Relaxed crystal structures

In4TeSe5 (Pm), relaxed in r2SCAN+rVV10:
{"group": "Pm", "cell": {"a": 7.085, "b": 4.098, "c": 10.119, "beta": 103.59}, "sites": [["Te", "1a", 0, 0, 0], ["Se", "1b", 0.5089, 0.5, 0.0281], ["In", "1a", 0.7123, 0, 0.147], ["In", "1b", 0.2192, 0.5, 0.1477], ["Se", "1a", 0.8019, 0, 0.4053], ["Se", "1b", 0.3007, 0.5, 0.4053], ["In", "1a", 0.5224, 0, 0.5672], ["In", "1b", 0.0232, 0.5, 0.5706], ["Se", "1a", 0.2364, 0, 0.7038], ["Se", "1b", 0.7324, 0.5, 0.7027]]}

In2TeSe2 (P3m1), relaxed in r2SCAN:
{"group": "P3m1", "cell": {"a": 4.181, "c": 10.172}, "sites": [["Te", "1a", 0, 0, 0], ["In", "1b", "1/3", "2/3", 0.1388], ["Se", "1b", "1/3", "2/3", 0.3888], ["In", "1a", 0, 0, 0.5454], ["Se", "1c", "2/3", "1/3", 0.6718]]}

In2Te2Se (R3m), relaxed in r2SCAN+rVV10:
{"group": "R3m", "cell": {"a": 4.267, "c": 30.594}, "sites": [["Te", "3a", 0, 0, 0], ["In", "3a", 0, 0, 0.7111], ["Se", "3a", 0, 0, 0.7942], ["In", "3a", 0, 0, 0.5119], ["Te", "3a", 0, 0, 0.2277]]}

In6Te2Se7 (Cm), relaxed in r2SCAN+rVV10:
{"group": "Cm", "cell": {"a": 7.125, "b": 12.343, "c": 10.221, "beta": 104.07}, "sites": [["Te", "2a", 0, 0, 0], ["Se", "4b", 0.0096, 0.3329, 0.0217], ["In", "2a", 0.7081, 0, 0.1413], ["In", "4b", 0.2217, 0.1706, 0.1412], ["Se", "2a", 0.8092, 0, 0.3972], ["Se", "4b", 0.3053, 0.1653, 0.3968], ["In", "2a", 0.5424, 0, 0.559], ["In", "4b", 0.0233, 0.1725, 0.5597], ["Se", "4b", 0.2427, 0.3328, 0.695], ["Te", "2a", 0.2504, 0, 0.71]]}

In6Te2Se7 (P31m), relaxed in PBE:
{"group": "P31m", "cell": {"a": 7.248, "c": 10.502}, "sites": [["Se", "3c", 0.3338, 0, 0], ["In", "3c", 0.6676, 0, 0.1128], ["Se", "3c", 0.663, 0, 0.3574], ["In", "3c", 0.3231, 0, 0.5124], ["Se", "1a", 0, 0, 0.6404], ["Te", "2b", "1/3", "2/3", 0.659]]}

In6Te5Se4 (P31m), relaxed in PBE:
{"group": "P31m", "cell": {"a": 7.465, "c": 10.567}, "sites": [["Te", "3c", 0.3341, 0, 0], ["In", "3c", 0.6683, 0, 0.1312], ["Se", "3c", 0.6641, 0, 0.3748], ["In", "3c", 0.3212, 0, 0.5243], ["Se", "1a", 0, 0, 0.6486], ["Te", "2b", "1/3", "2/3", 0.6646]]}

In2TeSe2 (Cm), relaxed in PBE:
{"group": "Cm", "cell": {"a": 7.307, "b": 12.659, "c": 10.823, "beta": 102.38}, "sites": [["Te", "2a", 0, 0, 0], ["Se", "4b", 0.0077, 0.3333, 0.0255], ["In", "2a", 0.7037, 0, 0.1355], ["In", "4b", 0.2124, 0.1695, 0.1359], ["Se", "2a", 0.7829, 0, 0.3785], ["Se", "4b", 0.2888, 0.1686, 0.3789], ["In", "2a", 0.4929, 0, 0.532], ["In", "4b", 0.0068, 0.1616, 0.5314], ["Se", "2a", 0.2086, 0, 0.6571], ["Te", "4b", 0.2149, 0.3331, 0.6765]]}

In6Te4Se5 (Cm), relaxed in PBE:
{"group": "Cm", "cell": {"a": 7.383, "b": 12.787, "c": 10.882, "beta": 103.39}, "sites": [["Se", "2a", 0.008, 0, 0.0236], ["Te", "4b", 0.0012, 0.3335, 0.0038], ["In", "2a", 0.7221, 0, 0.1356], ["In", "4b", 0.2082, 0.1621, 0.1352], ["Se", "2a", 0.7941, 0, 0.3782], ["Se", "4b", 0.2959, 0.1676, 0.3779], ["In", "2a", 0.5003, 0, 0.5289], ["In", "4b", 0.0204, 0.1602, 0.5298], ["Se", "2a", 0.224, 0, 0.6567], ["Te", "4b", 0.2284, 0.3336, 0.6708]]}

In2TeSe2 (Cm), relaxed in r2SCAN+rVV10:
{"group": "Cm", "cell": {"a": 7.188, "b": 12.443, "c": 10.279, "beta": 102.87}, "sites": [["Te", "2a", 0, 0, 0], ["Se", "4b", 0.0058, 0.3336, 0.0253], ["In", "2a", 0.7041, 0, 0.1397], ["In", "4b", 0.2128, 0.1699, 0.1408], ["Se", "2a", 0.7859, 0, 0.3933], ["Se", "4b", 0.2919, 0.1687, 0.394], ["In", "2a", 0.4988, 0, 0.5542], ["In", "4b", 0.0115, 0.1613, 0.5529], ["Se", "2a", 0.2174, 0, 0.6866], ["Te", "4b", 0.2223, 0.3322, 0.7062]]}
